Relaxed structures: Fm-3m Al(100) on F-43m BeTe(100)

4 cells of Al(100) on 2 of BeTe(100), with [01-1] along [001]; the film is strained by +0.4% and +0.4% in the plane and −0.3% along its normal. The learned potential PET-MAD placed the film on the substrate, for up to three pairs of terminations. DFT then relaxed up to 6 Å on each side of the interface, with the rest of the substrate held and the rest of the film rigid, and the same atoms of each slab alone.

The interface (Al24Be14Te14), relaxed in r2SCAN+rVV10:
52
Lattice="3.9915 3.9915 0 -3.9915 3.9915 0 0 0 43.2" pbc="T T F"
Te -1.991 3.789 6.684
Te 1.998 4.192 6.687
Be -1.915 5.987 6.93
Be 0.003 0.01 8.149
Be 0.004 3.984 8.152
Te 0.015 1.995 9.608
Te -0.015 5.99 9.598
Be -1.996 1.996 11.005
Be 1.996 1.996 11.005
Te -1.996 3.992 12.416
Te 1.996 3.992 12.416
Be 0 0 13.827
Be 0 3.991 13.827
Te 0 1.996 15.239
Te 0 5.987 15.239
Be -1.996 1.996 16.65
Be 1.996 1.996 16.65
Te -1.996 3.992 18.061
Te 1.996 3.992 18.061
Be 0 0.001 19.462
Be 0 3.993 19.459
Te -0.001 2 20.864
Te -0.001 5.987 20.864
Be -1.997 1.998 22.264
Be 1.994 1.998 22.264
Te -2.062 3.994 23.655
Te 2.059 3.994 23.654
Be -0.001 3.997 24.924
Al -2.05 3.999 26.464
Al 2.051 3.999 26.463
Al 0 2.069 26.566
Al 0 5.928 26.565
Al 0.001 0.008 28.498
Al -1.995 2.004 28.49
Al 1.997 2.004 28.49
Al 0.001 4 28.558
Al 0.001 1.995 30.607
Al -1.989 4.001 30.563
Al 1.992 4 30.563
Al 0.001 6.006 30.607
Al 0.002 0.009 32.607
Al -1.994 2.005 32.607
Al 1.997 2.005 32.607
Al 0.002 4 32.607
Al 0.001 2.004 34.614
Al -1.994 3.999 34.614
Al 1.997 3.999 34.614
Al 0.001 5.995 34.614
Al 0.003 0.007 36.638
Al -1.993 2.002 36.638
Al 1.998 2.002 36.638
Al 0.003 3.998 36.638

The strained slab of Fm-3m Al(100) alone (Al24), relaxed in r2SCAN+rVV10:
24
Lattice="3.9915 3.9915 0 -3.9915 3.9915 0 0 0 24" pbc="T T F"
Al 0.004 2.009 6.85
Al -1.991 4.005 6.85
Al 2 4.005 6.85
Al 0.004 6 6.85
Al 0.004 0.013 8.878
Al -1.991 2.009 8.878
Al 2 2.009 8.878
Al 0.004 4.005 8.878
Al 0.004 2.009 10.944
Al -1.992 4.004 10.944
Al 2 4.004 10.944
Al 0.004 6 10.944
Al 0.004 0.013 13.007
Al -1.992 2.009 13.007
Al 2 2.009 13.007
Al 0.004 4.004 13.007
Al 0.004 2.007 15.015
Al -1.992 4.003 15.015
Al 2 4.003 15.015
Al 0.004 5.999 15.015
Al 0.005 0.011 17.039
Al -1.991 2.006 17.039
Al 2.001 2.006 17.039
Al 0.005 4.002 17.039

The interface (Al24Be14Te14), relaxed in r2SCAN+rVV10:
52
Lattice="3.9915 3.9915 0 -3.9915 3.9915 0 0 0 44.8" pbc="T T F"
Te -1.99 3.984 6.764
Be -3.439 3.992 8.522
Be -0.546 3.994 8.529
Te 0 1.996 9.775
Te 0.002 5.991 9.777
Be 1.996 2.022 11.199
Be 1.996 5.963 11.2
Te -1.996 3.992 12.602
Te 1.996 3.992 12.602
Be 0 0 14.013
Be 0 3.991 14.013
Te 0 1.996 15.425
Te 0 5.987 15.425
Be -1.996 1.996 16.836
Be 1.996 1.996 16.836
Te -1.996 3.992 18.247
Te 1.996 3.992 18.247
Be 0 0 19.658
Be 0 3.991 19.658
Te 0.001 1.979 21.051
Te 0.001 5.986 21.057
Be -2 5.957 22.449
Be 2.003 5.957 22.449
Te -1.949 3.958 23.853
Te 1.953 3.958 23.853
Be 0.002 7.785 25.09
Be 0.002 3.922 25.356
Te 0.004 1.771 26.509
Al 0.004 6.033 26.62
Al 0.004 4.15 28.326
Al -1.991 2.065 28.394
Al 1.999 2.065 28.394
Al 0.004 2.04 30.284
Al -2.032 4.071 30.255
Al 2.041 4.07 30.255
Al 0.004 6.103 30.343
Al 0.005 0.107 32.345
Al -2.006 2.08 32.339
Al 2.015 2.08 32.339
Al 0.005 4.046 32.262
Al 0.005 2.087 34.362
Al -1.991 4.083 34.362
Al 2.001 4.083 34.362
Al 0.005 6.079 34.362
Al 0.005 0.09 36.37
Al -1.991 2.086 36.37
Al 2.001 2.086 36.37
Al 0.005 4.082 36.37
Al 0.006 2.085 38.394
Al -1.99 4.081 38.394
Al 2.002 4.081 38.394
Al 0.006 6.076 38.394
